Relaxed surfaces of BaPd2Ga2 (I4/mmm)

Miller indices refer to the conventional cell with roughly a = 4.4 Å, c = 10.5 Å. A slab's termination, or an adsorbate's site, needn't be the most stable one. Unless it was free, the lattice is the bulk crystal's, which may come from another functional.

A (001) slab with Ba beyond the crystal's formula (Ba3Ga4Pd4), relaxed in r2SCAN:
11
Lattice="4.4559 0 0 0 4.4559 0 0 0 26.949" pbc="T T F"
Ba 0 0 8.128
Ga 2.228 2.228 9.496
Pd 2.228 0 10.695
Pd 0 2.228 10.695
Ga 0 0 11.839
Ba 2.228 2.228 13.474
Ga 0 0 15.11
Pd 2.228 0 16.254
Pd 0 2.228 16.254
Ga 2.228 2.228 17.453
Ba 0 0 18.821

A (001) slab with Ba3Ga2 beyond the crystal's formula (Ba6Ga8Pd6), relaxed in r2SCAN:
20
Lattice="4.4559 0 0 0 8.9118 0 0 0 26.949" pbc="T T F"
Ba 0 4.558 8.287
Ba 0 8.81 8.287
Ga 2.228 2.228 9.372
Ga 2.228 6.684 10.03
Pd 0 2.228 10.674
Pd 2.228 0.157 10.756
Pd 2.228 4.299 10.756
Ga 0 4.584 11.756
Ga 0 8.784 11.756
Ba 2.228 2.228 13.474
Ba 2.228 6.684 13.474
Ga 0 4.584 15.193
Ga 0 8.784 15.193
Pd 2.228 0.157 16.192
Pd 2.228 4.299 16.192
Pd 0 2.228 16.274
Ga 2.228 6.684 16.919
Ga 2.228 2.228 17.577
Ba 0 4.558 18.662
Ba 0 8.81 18.662
